Relaxed crystal structures

ScNi4Cd (F-43m), relaxed in r2SCAN:
{"group": "F-43m", "cell": {"a": 6.815}, "sites": [["Sc", "4a", 0, 0, 0], ["Ni", "16e", 0.6245, 0.6245, 0.6245], ["Cd", "4c", 0.25, 0.25, 0.25]]}

ZrNi4Cd (F-43m), relaxed in r2SCAN:
{"group": "F-43m", "cell": {"a": 6.833}, "sites": [["Zr", "4a", 0, 0, 0], ["Ni", "16e", 0.6245, 0.6245, 0.6245], ["Cd", "4c", 0.25, 0.25, 0.25]]}

TiNi4Cd (F-43m), relaxed in r2SCAN:
{"group": "F-43m", "cell": {"a": 6.704}, "sites": [["Ti", "4a", 0, 0, 0], ["Ni", "16e", 0.625, 0.625, 0.625], ["Cd", "4c", 0.25, 0.25, 0.25]]}

Ni4CdSi (P4/mmm), relaxed in r2SCAN:
{"group": "P4/mmm", "cell": {"a": 3.506, "c": 6.831}, "sites": [["Si", "1a", 0, 0, 0], ["Ni", "4i", 0, 0.5, 0.2043], ["Cd", "1d", 0.5, 0.5, 0.5]]}

ZrNi4Cd (P63mc), relaxed in r2SCAN:
{"group": "P6_3mc", "cell": {"a": 4.831, "c": 7.911}, "sites": [["Zr", "2b", "1/3", "2/3", 0.063], ["Cd", "2b", "1/3", "2/3", 0.4343], ["Ni", "2a", 0, 0, -0.0101], ["Ni", "6c", 0.8324, 0.1676, 0.2434]]}

ZrNi4Cd (R-3m), relaxed in r2SCAN:
{"group": "R-3m", "cell": {"a": 4.856, "c": 23.771}, "sites": [["Zr", "6c", 0, 0, 0.1935], ["Cd", "6c", 0, 0, 0.3177], ["Ni", "3a", 0, 0, 0], ["Ni", "3b", 0, 0, 0.5], ["Ni", "18h", 0.502, 0.498, 0.2478]]}
